Computed properties of RbReCl6 (R-3)

RbReCl6 was built from CsReCl6 (R-3; itself a constructed crystal) by replacing Cs by Rb.

Method
We optimised the atoms and lattice with plane-wave r2SCAN in our DFT code, keeping the symmetry. For comparison we relaxed it with PBEsol (our DFT code) and the machine-learned potential PET-OMat-S.

Computing times, on virtual CPUs of a shared AMD EPYC server
Method | k-points | One run
r2SCAN (our DFT code) | 7×7×7 | 88 s on 1 CPU
PBEsol (our DFT code) | 7×7×7 | 70 s on 1 CPU
MS-B86bl (VASP) | 7×7×7 | not given
r2SCAN+D3(BJ)-ATM (our DFT code) | 7×7×7 | 95 s on 1 CPU
PET-OMat-S | n/a | under 1 s on 1 CPU
One run is the wall time to compute the 8-atom cell from scratch, at fixed geometry with those k-points, plus any analysis of its bands, orbitals and charges, which differs between methods.

r2SCAN tends to overstate a metal's moments. r2SCAN often misses the gap of magnetic compounds like this one. The density of states is a broadened average over interpolated bands, and can be 20% or more from the value at the Fermi level itself. Bulk RbReCl6 was computed with parallel spins. At its relaxed geometry under PBEsol, the lower of two antiparallel starts ends about 25 meV per magnetic atom higher, and no other order was tried.

Structure
The crystal is trigonal (R-3). Its primitive cell in extended XYZ format, in Å:
8
Lattice="4.674 2.6985 2.8623 -4.674 2.6985 2.8623 0 -5.3971 2.8623" pbc="T T T"
Cl -1.291 1.378 2.947
Cl 1.291 -1.378 5.64
Cl 1.839 0.43 2.947
Cl -1.839 -0.43 5.64
Cl -0.547 -1.807 2.947
Cl 0.547 1.807 5.64
Rb 0 0 0
Re 0 0 4.293

Properties
Formation energy (eV/atom): r2SCAN gives −1.225, PBEsol gives −1.043, PET-OMat-S gives −1.185
Spin moment per atom (μB): r2SCAN gives 0.25, PBEsol gives 0.25
Volume per atom (Å³): r2SCAN gives 27.08, PBEsol gives 26.22, PET-OMat-S gives 30.22
Bulk modulus (GPa): PBEsol gives 11, PET-OMat-S gives 7
Density of states at E_F (states/eV per atom): r2SCAN gives 0.53, PBEsol gives 0.57

It has no band gap in r2SCAN, and the states at the Fermi level are mainly Re d and Cl p. The hybrid HSE06 in our DFT code has no result, as its electronic state failed the program's own checks.

Stability
At 0 K, r2SCAN finds no imaginary vibration at the zone centre.